Relaxed structures from a DFT study of Si on N's site in GaN (P63mc)

They can include metastable forms and reference structures, such as a clean host or a free molecule. Learned potentials proposed many of the starting structures, and made any amorphous part.

A periodic cell (Ga150N149Si, charge -1), relaxed in DD-r2SCAN (18.4% exact exchange):
300
Lattice="15.8551 0 0 -7.9275 13.7309 0 0 0 15.4707" pbc="T T T"
Ga 3.164 1.837 0.005
Ga 6.341 1.836 0.002
Ga 9.517 1.837 0.005
Ga 1.587 4.569 0.005
Ga 4.756 4.578 0.003
Ga 7.926 4.578 0.003
Ga 11.094 4.569 0.005
Ga -3.182 7.296 0.027
Ga 0.009 7.296 0.028
Ga 3.175 7.321 0.002
Ga 6.341 7.322 0.003
Ga 9.507 7.321 0.002
Ga -4.787 10.075 0.027
Ga 1.613 10.075 0.028
Ga 4.764 10.071 0.005
Ga 7.918 10.071 0.005
Ga -3.191 12.838 0.027
Ga 0.017 12.838 0.027
N -0.003 1.83 1.944
N 3.165 1.835 1.948
N 6.341 1.835 1.947
N 9.517 1.835 1.948
N 12.684 1.83 1.944
N -1.587 4.568 1.939
N 1.585 4.571 1.948
N 4.755 4.577 1.948
N 7.926 4.577 1.948
N 11.096 4.571 1.948
N 3.174 7.321 1.947
N 6.341 7.324 1.948
N 9.508 7.321 1.947
N -1.587 10.069 1.915
N 4.761 10.072 1.948
N 7.92 10.072 1.948
N -6.352 12.82 1.939
N 3.178 12.82 1.94
N 6.341 12.817 1.944
N -3.175 7.304 1.966
N 0.001 7.304 1.967
N -4.776 10.077 1.966
N 1.602 10.077 1.966
N -3.187 12.827 1.966
N 0.014 12.827 1.966
Ga 1.581 0.916 2.579
Ga 4.753 0.925 2.582
Ga 7.928 0.925 2.582
Ga 11.1 0.916 2.579
Ga 14.268 0.916 2.578
Ga -0.002 3.659 2.579
Ga 3.17 3.662 2.583
Ga 6.341 3.663 2.581
Ga 9.512 3.662 2.583
Ga 12.684 3.659 2.579
Ga -1.587 6.394 2.581
Ga 1.592 6.401 2.582
Ga 4.757 6.407 2.581
Ga 7.925 6.407 2.581
Ga 11.09 6.401 2.582
Ga -3.17 9.155 2.551
Ga -0.003 9.155 2.551
Ga 3.179 9.151 2.582
Ga 6.341 9.154 2.583
Ga 9.502 9.151 2.582
Ga -4.77 11.907 2.581
Ga -1.587 11.898 2.551
Ga 1.596 11.907 2.581
Ga 4.757 11.903 2.579
Ga 7.924 11.903 2.579
N 1.582 0.916 4.524
N 4.754 0.927 4.52
N 7.927 0.927 4.52
N 11.099 0.916 4.524
N 14.268 0.915 4.524
N -0.002 3.66 4.524
N 3.17 3.662 4.525
N 6.341 3.664 4.524
N 9.511 3.662 4.525
N 12.683 3.66 4.524
N -1.587 6.395 4.515
N 1.594 6.401 4.52
N 4.758 6.407 4.524
N 7.924 6.407 4.524
N 11.087 6.401 4.52
N 3.18 9.149 4.52
N 9.501 9.149 4.52
N -3.177 9.151 4.503
N 0.003 9.151 4.503
N 6.341 9.153 4.525
N -4.769 11.907 4.515
N -1.587 11.905 4.503
N 1.595 11.907 4.515
N 4.757 11.901 4.524
N 7.924 11.901 4.524
Ga -3.174 7.315 5.129
Ga 0 7.315 5.129
Ga -4.766 10.073 5.129
Ga -1.587 10.069 5.123
Ga 1.592 10.073 5.129
Ga -3.179 12.821 5.129
Ga 0.006 12.821 5.129
Ga -0.002 1.831 5.16
Ga 3.168 1.832 5.159
Ga 6.341 1.834 5.158
Ga 9.514 1.832 5.159
Ga 12.683 1.831 5.16
Ga -1.587 4.574 5.162
Ga 1.584 4.575 5.159
Ga 4.756 4.577 5.159
Ga 7.926 4.577 5.159
Ga 11.097 4.575 5.159
Ga 3.172 7.322 5.158
Ga 6.341 7.323 5.159
Ga 9.509 7.322 5.158
Ga 4.757 10.07 5.159
Ga 7.924 10.07 5.159
Ga -6.346 12.817 5.162
Ga 3.173 12.817 5.162
Ga 6.341 12.816 5.16
N -0.002 1.831 7.103
N 3.166 1.833 7.101
N 6.341 1.832 7.099
N 9.515 1.833 7.101
N 12.683 1.831 7.103
N -1.587 4.574 7.104
N 1.584 4.573 7.1
N 4.756 4.577 7.101
N 7.926 4.577 7.101
N 11.097 4.573 7.101
N -3.174 7.301 7.062
N 0.001 7.301 7.062
N 3.171 7.323 7.098
N 6.341 7.323 7.101
N 9.51 7.323 7.099
N -4.779 10.079 7.063
N -1.587 10.07 7.065
N 1.605 10.079 7.063
N 4.759 10.071 7.1
N 7.922 10.071 7.1
N -6.346 12.817 7.104
N -3.191 12.829 7.063
N 0.017 12.829 7.063
N 3.172 12.817 7.104
N 6.341 12.816 7.103
Ga 1.584 0.915 7.739
Ga 4.753 0.916 7.732
Ga 7.928 0.916 7.732
Ga 11.097 0.915 7.739
Ga 14.268 0.916 7.738
Ga -0.002 3.662 7.739
Ga 3.17 3.662 7.735
Ga 6.341 3.661 7.737
Ga 9.512 3.662 7.735
Ga 12.683 3.662 7.739
Ga -1.587 6.413 7.729
Ga 1.583 6.407 7.732
Ga 4.755 6.408 7.736
Ga 7.927 6.408 7.737
Ga 11.098 6.406 7.732
Ga -3.2 9.138 7.653
Ga 0.026 9.138 7.653
Ga 3.171 9.156 7.732
Ga 6.341 9.154 7.735
Ga 9.511 9.156 7.732
Ga -4.754 11.898 7.729
Ga -1.587 11.932 7.653
Ga 1.58 11.898 7.73
Ga 4.755 11.9 7.739
Ga 7.926 11.9 7.739
N -3.23 9.121 9.557
N 0.057 9.121 9.557
N -1.587 11.968 9.557
N 1.584 0.914 9.682
N 4.753 0.925 9.672
N 7.929 0.925 9.672
N 11.098 0.914 9.682
N 14.268 0.916 9.68
N -0.003 3.662 9.682
N 3.171 3.663 9.676
N 6.341 3.665 9.679
N 9.51 3.663 9.676
N 12.684 3.662 9.682
N -1.587 6.417 9.677
N 1.591 6.401 9.672
N 4.758 6.406 9.679
N 7.924 6.406 9.679
N 11.091 6.401 9.672
N 3.179 9.152 9.672
N 6.341 9.152 9.676
N 9.503 9.152 9.672
N -4.75 11.896 9.677
N 1.576 11.896 9.677
N 4.754 11.901 9.682
N 7.927 11.901 9.682
Ga -1.587 10.07 10.041
Ga -0.001 1.831 10.316
Ga 3.17 1.832 10.311
Ga 6.341 1.831 10.311
Ga 9.511 1.833 10.311
Ga 12.683 1.831 10.316
Ga -1.587 4.588 10.318
Ga 1.586 4.577 10.311
Ga 4.755 4.577 10.312
Ga 7.927 4.577 10.312
Ga 11.095 4.577 10.311
Ga -3.179 7.339 10.311
Ga 0.006 7.339 10.311
Ga 3.17 7.323 10.311
Ga 6.341 7.324 10.312
Ga 9.512 7.323 10.311
Ga -4.748 10.056 10.311
Ga 1.574 10.056 10.311
Ga 4.756 10.068 10.311
Ga 7.925 10.068 10.311
Ga -6.334 12.81 10.318
Ga -3.155 12.814 10.311
Ga -0.018 12.814 10.311
Ga 3.16 12.81 10.318
Ga 6.341 12.816 10.316
Si -1.587 10.069 12.235
N -0.005 1.829 12.259
N 12.686 1.829 12.259
N 3.149 1.856 12.253
N 6.341 1.853 12.26
N 9.532 1.857 12.253
N 1.596 4.547 12.253
N 11.085 4.547 12.253
N -1.587 4.575 12.262
N 4.756 4.578 12.258
N 7.925 4.578 12.258
N -3.237 7.23 12.255
N 0.063 7.23 12.255
N 3.189 7.312 12.26
N 6.341 7.322 12.258
N 9.492 7.312 12.26
N -4.871 10.06 12.255
N 1.697 10.06 12.255
N 4.788 10.074 12.253
N 7.894 10.074 12.253
N -6.345 12.817 12.262
N 3.171 12.817 12.262
N 6.341 12.819 12.259
N -3.221 12.918 12.255
N 0.047 12.918 12.255
Ga 1.583 0.915 12.888
Ga 11.098 0.915 12.888
Ga 14.268 0.916 12.89
Ga 4.731 0.973 12.896
Ga 7.951 0.973 12.896
Ga -0.002 3.661 12.888
Ga 3.172 3.663 12.894
Ga 6.341 3.672 12.893
Ga 9.51 3.663 12.895
Ga 12.684 3.661 12.888
Ga -1.587 6.426 12.886
Ga 1.622 6.358 12.896
Ga 4.764 6.403 12.893
Ga 7.917 6.403 12.893
Ga 11.06 6.358 12.896
Ga 3.232 9.147 12.896
Ga 9.45 9.147 12.896
Ga 6.341 9.152 12.895
Ga -4.742 11.891 12.886
Ga 1.568 11.891 12.886
Ga 4.755 11.901 12.888
Ga 7.926 11.901 12.888
Ga -3.366 9.042 12.978
Ga 0.192 9.042 12.978
Ga -1.587 12.123 12.977
N 1.583 0.918 14.836
N 4.748 0.936 14.844
N 7.933 0.936 14.845
N 11.098 0.918 14.836
N 14.268 0.916 14.837
N 0.001 3.659 14.836
N 3.173 3.664 14.84
N 6.341 3.667 14.84
N 9.509 3.664 14.84
N 12.681 3.659 14.836
N -1.587 6.408 14.842
N 1.598 6.392 14.845
N 4.76 6.405 14.84
N 7.922 6.405 14.84
N 11.083 6.392 14.845
N 9.49 9.15 14.845
N 3.191 9.15 14.845
N 6.341 9.15 14.84
N -4.758 11.9 14.842
N 1.584 11.9 14.842
N 4.758 11.9 14.836
N 7.923 11.9 14.836
N -3.235 9.118 14.93
N 0.061 9.118 14.93
N -1.587 11.972 14.93
Ga -1.587 10.069 15.398
Ga -0.002 1.831 15.469
Ga 12.683 1.83 15.469
Ga -1.587 4.575 15.463
Ga -6.345 12.817 15.463
Ga 3.171 12.817 15.463
Ga 6.341 12.817 15.469

A periodic cell (Ga150N149Si, net moment 1 μB), relaxed in r2SCAN:
300
Lattice="15.919 0 0 -7.9595 13.7863 0 0 0 15.5531" pbc="T T T"
Ga -0.003 1.825 0.001
Ga 3.18 1.836 0.003
Ga 9.552 1.849 -0.001
Ga 12.737 1.839 0.002
Ga -1.605 4.549 0.003
Ga 1.624 4.522 0.005
Ga 7.964 4.599 -0.001
Ga 3.184 7.342 0.003
Ga 6.375 7.349 -0.001
Ga -3.161 7.365 0.002
Ga -4.82 10.122 0.003
Ga 4.826 10.114 0.006
Ga 7.961 10.112 0.002
Ga -6.381 12.871 0.001
Ga -3.231 12.933 0.005
Ga -0.008 12.876 0.003
Ga 3.214 12.912 0.006
Ga 6.371 12.869 0.002
Ga 0.061 7.101 0.1
Ga -1.777 10.294 0.102
Ga 1.812 10.244 0.152
N -0.002 1.832 1.954
N 3.18 1.836 1.956
N 6.366 1.842 1.952
N 9.554 1.843 1.953
N 12.737 1.837 1.954
N -1.595 4.581 1.957
N 1.599 4.577 1.961
N 4.777 4.593 1.952
N 7.962 4.597 1.953
N 11.145 4.596 1.952
N 0.007 7.29 2.039
N -3.178 7.356 1.959
N 3.185 7.35 1.961
N 6.372 7.353 1.953
N 9.553 7.355 1.952
N -4.789 10.115 1.957
N -1.641 10.148 2.038
N 4.787 10.11 1.959
N 7.959 10.112 1.954
N -6.374 12.869 1.954
N -3.196 12.883 1.96
N -0.001 12.871 1.961
N 3.19 12.878 1.96
N 6.367 12.867 1.955
N 1.643 10.141 2.059
Ga 1.59 0.918 2.596
Ga 4.773 0.93 2.6
Ga 7.959 0.93 2.591
Ga 11.145 0.929 2.599
Ga 14.326 0.917 2.596
Ga 0.001 3.668 2.596
Ga 3.191 3.668 2.6
Ga 6.371 3.679 2.592
Ga 9.553 3.681 2.593
Ga 12.731 3.671 2.596
Ga -1.608 6.411 2.622
Ga 1.617 6.406 2.631
Ga 4.784 6.429 2.59
Ga 7.963 6.434 2.593
Ga 11.144 6.434 2.588
Ga -3.211 9.187 2.622
Ga -0.006 9.186 2.556
Ga 3.218 9.175 2.636
Ga 6.376 9.188 2.598
Ga 9.545 9.19 2.596
Ga 4.778 11.95 2.599
Ga 7.958 11.949 2.596
Ga -4.782 11.953 2.596
Ga -1.602 11.985 2.632
Ga 1.595 11.987 2.637
N 1.591 0.919 4.548
N 4.775 0.926 4.55
N 7.96 0.929 4.543
N 11.143 0.923 4.549
N 14.325 0.918 4.548
N 0 3.672 4.547
N 3.189 3.673 4.55
N 6.37 3.678 4.545
N 9.552 3.678 4.546
N 12.731 3.673 4.547
N 4.784 6.43 4.543
N 7.961 6.434 4.546
N 11.138 6.431 4.541
N -0.002 9.19 4.528
N 6.371 9.189 4.549
N 9.547 9.19 4.547
N 4.776 11.949 4.549
N 7.958 11.948 4.548
N -4.78 11.951 4.547
N -1.603 6.424 4.566
N 1.606 6.423 4.572
N -3.197 9.187 4.565
N 3.197 9.184 4.574
N -1.594 11.966 4.572
N 1.592 11.964 4.574
Ga -0.001 1.835 5.187
Ga 3.183 1.838 5.189
Ga 6.368 1.843 5.187
Ga 9.551 1.843 5.187
Ga 12.735 1.838 5.189
Ga -1.594 4.585 5.188
Ga 1.594 4.582 5.191
Ga 4.779 4.594 5.187
Ga 7.961 4.597 5.186
Ga 11.142 4.596 5.186
Ga -3.194 7.347 5.188
Ga 3.197 7.344 5.195
Ga 0 7.351 5.171
Ga 6.371 7.351 5.187
Ga 9.551 7.352 5.186
Ga -4.786 10.114 5.188
Ga -1.593 10.111 5.171
Ga 1.59 10.109 5.173
Ga 4.786 10.113 5.194
Ga 7.959 10.11 5.189
Ga -6.371 12.868 5.187
Ga -3.194 12.876 5.191
Ga -0.001 12.884 5.195
Ga 3.192 12.875 5.194
Ga 6.368 12.868 5.188
N -0.002 1.835 7.138
N 3.182 1.837 7.14
N 6.367 1.841 7.139
N 9.551 1.84 7.14
N 12.734 1.837 7.14
N -1.593 4.584 7.134
N 1.592 4.583 7.136
N 4.777 4.595 7.139
N 7.96 4.596 7.139
N 11.142 4.595 7.138
N -3.194 7.347 7.13
N 0 7.347 7.126
N 3.194 7.347 7.136
N 6.369 7.352 7.14
N 9.55 7.353 7.138
N -4.787 10.115 7.134
N -1.597 10.113 7.126
N 1.594 10.112 7.128
N 4.783 10.114 7.14
N 7.958 10.11 7.14
N -6.372 12.868 7.138
N -3.195 12.874 7.136
N 0 12.88 7.136
N 3.191 12.873 7.14
N 6.367 12.867 7.14
Ga 1.59 0.918 7.778
Ga 4.774 0.923 7.779
Ga 7.959 0.926 7.783
Ga 11.143 0.922 7.781
Ga 14.326 0.918 7.779
Ga -0.001 3.671 7.777
Ga 3.186 3.674 7.779
Ga 6.368 3.677 7.78
Ga 9.551 3.678 7.779
Ga 12.733 3.674 7.779
Ga -1.602 6.426 7.751
Ga 1.6 6.425 7.752
Ga 4.78 6.431 7.783
Ga 7.96 6.434 7.779
Ga 11.14 6.432 7.781
Ga -3.196 9.187 7.751
Ga -0.002 9.19 7.751
Ga 3.191 9.187 7.757
Ga 6.369 9.19 7.781
Ga 9.548 9.19 7.779
Ga -4.781 11.95 7.777
Ga 4.777 11.949 7.781
Ga 7.958 11.948 7.779
Ga -1.596 11.96 7.752
Ga 1.592 11.957 7.757
N 1.59 0.918 9.729
N 4.775 0.925 9.729
N 7.959 0.923 9.734
N 11.142 0.921 9.732
N 14.325 0.917 9.73
N -0.002 3.673 9.728
N 3.187 3.673 9.729
N 6.369 3.678 9.732
N 9.551 3.678 9.731
N 12.731 3.673 9.73
N -1.613 6.418 9.693
N 1.611 6.418 9.694
N 4.778 6.432 9.734
N 7.96 6.434 9.731
N 11.141 6.433 9.732
N -3.208 9.181 9.694
N -0.005 9.188 9.704
N 3.198 9.182 9.702
N 6.368 9.189 9.732
N 9.546 9.19 9.73
N -4.779 11.949 9.728
N 4.774 11.947 9.732
N 7.957 11.948 9.73
N -1.596 11.974 9.694
N 1.591 11.966 9.702
Ga -0.001 7.312 10.28
Ga -1.627 10.13 10.28
Ga 1.613 10.123 10.293
Ga -0.002 1.836 10.369
Ga 3.182 1.837 10.367
Ga 6.367 1.84 10.371
Ga 9.55 1.841 10.371
Ga 12.734 1.837 10.368
Ga -1.595 4.591 10.364
Ga 1.594 4.59 10.362
Ga 4.776 4.595 10.371
Ga 7.96 4.596 10.37
Ga 11.143 4.596 10.371
Ga -3.182 7.354 10.361
Ga 3.181 7.351 10.362
Ga 6.368 7.351 10.371
Ga 9.551 7.353 10.371
Ga -4.781 10.11 10.364
Ga 4.776 10.108 10.367
Ga 7.958 10.11 10.369
Ga -6.37 12.867 10.369
Ga -3.188 12.873 10.362
Ga -0.003 12.867 10.361
Ga 3.182 12.869 10.367
Ga 6.366 12.866 10.37
N 0.002 7.279 12.198
N -1.654 10.15 12.198
N 1.629 10.133 12.223
N -0.003 1.833 12.321
N 3.18 1.836 12.316
N 6.368 1.84 12.323
N 9.55 1.84 12.324
N 12.734 1.836 12.32
N -1.594 4.586 12.317
N 1.595 4.582 12.313
N 4.776 4.596 12.323
N 7.961 4.597 12.322
N 11.145 4.599 12.324
N -3.172 7.36 12.321
N 3.177 7.355 12.322
N 6.368 7.351 12.324
N 9.555 7.353 12.324
N -4.785 10.113 12.317
N 4.775 10.108 12.321
N 7.956 10.111 12.32
N -6.374 12.868 12.321
N -3.194 12.877 12.313
N -0.002 12.862 12.321
N 3.182 12.869 12.321
N 6.365 12.866 12.323
Ga -0.027 9.176 12.652
Ga -1.575 6.431 12.949
Ga 1.582 6.424 12.948
Ga -3.177 9.207 12.948
Ga 3.17 9.198 12.949
Ga -1.605 11.946 12.947
Ga 1.591 11.935 12.949
Ga 1.59 0.918 12.958
Ga 4.772 0.924 12.956
Ga 7.959 0.916 12.962
Ga 11.142 0.92 12.956
Ga 14.325 0.917 12.959
Ga 0.001 3.672 12.956
Ga 3.186 3.672 12.956
Ga 6.37 3.678 12.961
Ga 9.553 3.68 12.961
Ga 12.735 3.674 12.956
Ga 4.772 6.436 12.962
Ga 7.962 6.434 12.961
Ga 11.154 6.44 12.962
Ga 6.367 9.19 12.956
Ga 9.549 9.192 12.956
Ga 4.773 11.947 12.958
Ga 7.956 11.947 12.959
Ga -4.779 11.952 12.956
N 1.589 0.917 14.913
N 7.963 0.929 14.916
N 11.148 0.941 14.909
N 14.323 0.915 14.913
N 4.765 0.956 14.907
N 3.21 3.649 14.907
N 0.002 3.656 14.914
N 6.376 3.682 14.914
N 9.555 3.685 14.914
N 12.724 3.662 14.909
N 1.66 6.32 14.906
N -1.604 6.372 14.913
N 4.784 6.434 14.916
N 7.967 6.434 14.914
N 11.157 6.442 14.917
N -3.237 9.212 14.913
Si -0.013 9.181 14.868
N 3.241 9.195 14.916
N 6.387 9.185 14.91
N 9.535 9.189 14.909
N 7.955 11.947 14.913
N -4.791 11.96 14.914
N 1.625 12.004 14.916
N 4.781 11.952 14.917
N -1.655 12.066 14.905
Ga 6.368 1.846 15.55
Ga 4.782 4.594 15.55
Ga 11.147 4.602 15.55
Ga 9.559 7.353 15.551

A periodic cell (Ga150N149Si, charge -1), relaxed in r2SCAN:
300
Lattice="15.919 0 0 -7.9595 13.7863 0 0 0 15.5531" pbc="T T T"
Ga -0.002 1.838 -0.001
Ga 3.177 1.845 0.006
Ga 6.366 1.844 0.003
Ga 9.556 1.845 0.006
Ga 12.735 1.838 -0.001
Ga 1.593 4.588 0.006
Ga 4.775 4.596 0.004
Ga 7.957 4.596 0.004
Ga 11.139 4.588 0.006
Ga -3.195 7.326 0.029
Ga 0.009 7.326 0.029
Ga 3.187 7.35 0.003
Ga 6.366 7.352 0.004
Ga 9.545 7.35 0.003
Ga -4.806 10.115 0.029
Ga 1.619 10.115 0.029
Ga 4.783 10.112 0.006
Ga 7.95 10.112 0.006
Ga -3.204 12.89 0.028
Ga 0.017 12.89 0.029
Ga 6.366 12.868 -0.001
N -1.593 4.586 1.949
N -1.593 10.11 1.923
N -6.377 12.872 1.949
N 3.191 12.872 1.949
N -0.003 1.838 1.954
N 3.178 1.842 1.958
N 6.366 1.843 1.956
N 9.555 1.842 1.958
N 12.735 1.838 1.954
N 1.591 4.59 1.958
N 4.774 4.595 1.957
N 7.958 4.595 1.957
N 11.141 4.59 1.958
N -3.188 7.334 1.976
N 0.001 7.334 1.976
N 3.186 7.351 1.956
N 6.366 7.353 1.957
N 9.546 7.351 1.956
N -4.794 10.117 1.976
N 1.608 10.117 1.976
N 4.78 10.113 1.958
N 7.953 10.113 1.958
N -3.2 12.879 1.976
N 0.014 12.879 1.976
N 6.366 12.869 1.954
Ga 1.588 0.92 2.594
Ga 4.772 0.929 2.596
Ga 7.96 0.929 2.596
Ga 11.145 0.92 2.594
Ga 14.326 0.919 2.593
Ga -0.002 3.674 2.593
Ga 3.182 3.676 2.597
Ga 6.366 3.678 2.596
Ga 9.55 3.676 2.597
Ga 12.735 3.674 2.593
Ga -1.593 6.42 2.596
Ga 1.598 6.427 2.596
Ga 4.776 6.433 2.596
Ga 7.957 6.433 2.596
Ga 11.135 6.427 2.596
Ga -3.183 9.192 2.566
Ga -0.004 9.192 2.566
Ga 3.192 9.188 2.596
Ga 6.366 9.191 2.597
Ga 9.541 9.188 2.596
Ga -1.593 11.945 2.566
Ga -4.789 11.955 2.596
Ga 1.603 11.955 2.596
Ga 4.776 11.951 2.593
Ga 7.956 11.951 2.593
N 1.589 0.92 4.547
N 4.773 0.931 4.543
N 7.959 0.931 4.543
N 11.144 0.92 4.547
N 14.326 0.919 4.547
N -0.002 3.675 4.547
N 3.183 3.677 4.548
N 6.366 3.679 4.547
N 9.549 3.677 4.548
N 12.734 3.675 4.547
N -1.593 6.421 4.539
N 1.6 6.427 4.543
N 4.777 6.432 4.547
N 7.956 6.432 4.547
N 11.132 6.427 4.543
N -3.19 9.188 4.526
N 0.003 9.188 4.526
N 3.193 9.186 4.543
N 6.366 9.19 4.548
N 9.539 9.186 4.543
N 4.776 11.949 4.547
N 7.957 11.949 4.547
N -4.788 11.955 4.539
N -1.593 11.953 4.526
N 1.601 11.955 4.539
Ga -0.002 1.838 5.188
Ga 3.181 1.839 5.188
Ga 6.366 1.841 5.186
Ga 9.552 1.839 5.188
Ga 12.734 1.838 5.188
Ga -1.593 4.592 5.19
Ga 1.591 4.593 5.187
Ga 4.775 4.596 5.187
Ga 7.958 4.596 5.187
Ga 11.142 4.593 5.188
Ga -3.186 7.344 5.158
Ga 0 7.344 5.158
Ga 3.185 7.351 5.186
Ga 6.366 7.352 5.187
Ga 9.548 7.351 5.186
Ga -4.785 10.113 5.158
Ga -1.593 10.11 5.153
Ga 1.599 10.113 5.158
Ga 4.776 10.111 5.187
Ga 7.956 10.111 5.187
Ga -6.372 12.869 5.19
Ga -3.192 12.873 5.158
Ga 0.005 12.873 5.158
Ga 3.185 12.869 5.19
Ga 6.366 12.868 5.188
N -0.002 1.838 7.14
N 3.179 1.84 7.137
N 6.366 1.84 7.135
N 9.553 1.84 7.137
N 12.734 1.838 7.14
N -1.593 4.593 7.141
N 1.591 4.592 7.137
N 4.775 4.596 7.138
N 7.958 4.596 7.138
N 11.142 4.592 7.137
N -3.187 7.33 7.1
N 0.001 7.33 7.1
N 3.184 7.352 7.135
N 6.366 7.352 7.138
N 9.549 7.352 7.135
N -4.798 10.12 7.1
N -1.593 10.11 7.103
N 1.611 10.12 7.1
N 4.778 10.112 7.137
N 7.955 10.112 7.137
N -6.372 12.869 7.141
N -3.204 12.881 7.1
N 0.017 12.881 7.1
N 3.185 12.869 7.141
N 6.366 12.868 7.14
Ga -3.213 9.175 7.697
Ga 0.026 9.175 7.697
Ga -1.593 11.98 7.697
Ga 1.59 0.919 7.781
Ga 4.773 0.919 7.774
Ga 7.96 0.919 7.774
Ga 11.142 0.919 7.781
Ga 14.326 0.919 7.78
Ga -0.002 3.677 7.781
Ga 3.183 3.677 7.777
Ga 6.366 3.676 7.778
Ga 9.55 3.677 7.777
Ga 12.734 3.677 7.781
Ga -1.593 6.438 7.772
Ga 1.59 6.432 7.774
Ga 4.774 6.434 7.778
Ga 7.959 6.434 7.778
Ga 11.143 6.432 7.774
Ga 3.183 9.192 7.774
Ga 6.366 9.191 7.777
Ga 9.549 9.192 7.774
Ga -4.773 11.946 7.772
Ga 1.587 11.946 7.772
Ga 4.774 11.949 7.781
Ga 7.958 11.949 7.781
N -3.243 9.158 9.609
N 0.057 9.158 9.609
N -1.593 12.015 9.609
N 1.59 0.918 9.732
N 4.772 0.928 9.722
N 7.961 0.928 9.722
N 11.142 0.918 9.732
N 14.326 0.919 9.731
N -0.003 3.677 9.732
N 3.184 3.677 9.726
N 6.366 3.679 9.729
N 9.548 3.677 9.726
N 12.735 3.677 9.732
N -1.593 6.443 9.728
N 1.597 6.427 9.722
N 4.777 6.432 9.729
N 7.956 6.432 9.729
N 11.135 6.427 9.722
N 3.191 9.189 9.722
N 6.366 9.189 9.726
N 9.541 9.189 9.722
N -4.769 11.944 9.728
N 1.583 11.944 9.728
N 4.773 11.949 9.732
N 7.959 11.949 9.732
Ga -1.593 10.11 10.101
Ga -0.001 1.838 10.371
Ga 3.183 1.84 10.367
Ga 6.366 1.838 10.367
Ga 9.549 1.84 10.367
Ga 12.734 1.838 10.371
Ga -1.593 4.607 10.374
Ga 1.592 4.595 10.367
Ga 4.774 4.595 10.368
Ga 7.959 4.595 10.368
Ga 11.14 4.595 10.367
Ga -3.192 7.368 10.367
Ga 0.006 7.368 10.367
Ga 3.183 7.353 10.367
Ga 6.366 7.353 10.368
Ga 9.55 7.353 10.367
Ga -4.767 10.096 10.367
Ga 1.581 10.096 10.367
Ga 4.776 10.109 10.367
Ga 7.957 10.109 10.367
Ga -6.359 12.862 10.374
Ga -3.168 12.866 10.367
Ga -0.018 12.866 10.367
Ga 3.173 12.862 10.374
Ga 6.366 12.867 10.371
N -0.005 1.836 12.323
N 12.737 1.836 12.323
N 3.162 1.864 12.317
N 6.366 1.86 12.324
N 9.571 1.864 12.317
N -1.593 4.594 12.326
N 1.602 4.565 12.317
N 4.775 4.596 12.322
N 7.957 4.596 12.322
N 11.13 4.565 12.317
N -3.249 7.259 12.319
N 0.063 7.259 12.319
N 3.201 7.342 12.324
N 9.531 7.342 12.324
N 6.366 7.352 12.322
N -4.89 10.101 12.319
Si -1.593 10.11 12.301
N 1.703 10.101 12.319
N 4.807 10.115 12.317
N 7.926 10.115 12.317
N -6.371 12.868 12.326
N 3.184 12.868 12.326
N 6.366 12.871 12.323
N -3.234 12.969 12.319
N 0.048 12.969 12.319
Ga 1.589 0.919 12.957
Ga 11.143 0.919 12.957
Ga 14.326 0.919 12.96
Ga 4.75 0.976 12.965
Ga 7.983 0.976 12.965
Ga -0.002 3.676 12.957
Ga 3.185 3.678 12.964
Ga 6.366 3.687 12.962
Ga 9.548 3.678 12.964
Ga 12.735 3.676 12.957
Ga 1.628 6.384 12.965
Ga 4.783 6.429 12.962
Ga 7.949 6.429 12.962
Ga 11.105 6.384 12.965
Ga -1.593 6.452 12.956
Ga -3.377 9.08 13.046
Ga 0.19 9.08 13.046
Ga 3.244 9.184 12.965
Ga 6.366 9.189 12.964
Ga 9.488 9.184 12.965
Ga -4.762 11.939 12.956
Ga 1.575 11.939 12.956
Ga 4.774 11.95 12.957
Ga 7.958 11.95 12.957
Ga -1.593 12.17 13.045
N 1.59 0.922 14.914
N 4.767 0.939 14.922
N 7.965 0.939 14.922
N 11.143 0.922 14.914
N 14.326 0.919 14.915
N 0.001 3.674 14.914
N 3.186 3.678 14.918
N 6.366 3.682 14.917
N 9.547 3.678 14.918
N 12.732 3.674 14.914
N -1.593 6.434 14.92
N 1.604 6.418 14.922
N 4.779 6.431 14.917
N 7.954 6.431 14.917
N 11.128 6.418 14.922
N 3.203 9.187 14.922
N 6.366 9.187 14.918
N 9.529 9.187 14.922
N -4.777 11.948 14.919
N 1.59 11.948 14.919
N 4.777 11.948 14.914
N 7.955 11.948 14.914
N -3.248 9.155 15.007
N 0.061 9.155 15.007
N -1.593 12.021 15.007
Ga -1.593 4.594 15.546
Ga -1.593 10.11 15.481
Ga -6.37 12.868 15.546
Ga 3.184 12.868 15.546
